Relaxed crystal structures

LaCd3As3 (Ama2), relaxed in r2SCAN:
{"group": "Ama2", "cell": {"a": 21.63, "b": 7.696, "c": 4.439}, "sites": [["La", "4a", 0, 0, 0], ["Cd", "4b", 0.25, 0.1853, 0.4483], ["Cd", "8c", 0.1272, 0.3319, 0.0032], ["As", "4b", 0.25, 0.3533, 0.9452], ["As", "8c", 0.0792, 0.166, 0.5013]]}

KCdAs (P63/mmc), relaxed in r2SCAN:
{"group": "P6_3/mmc", "cell": {"a": 4.534, "c": 10.001}, "sites": [["K", "2a", 0, 0, 0], ["Cd", "2d", "1/3", "2/3", 0.75], ["As", "2c", "1/3", "2/3", 0.25]]}

LaCd3As3 (P63/mmc), no spin, relaxed in r2SCAN:
{"group": "P6_3/mmc", "cell": {"a": 4.441, "c": 21.681}, "sites": [["La", "2a", 0, 0, 0], ["Cd", "2c", "1/3", "2/3", 0.25], ["Cd", "4f", "2/3", "1/3", 0.1268], ["As", "2d", "2/3", "1/3", 0.25], ["As", "4f", "1/3", "2/3", 0.079]]}
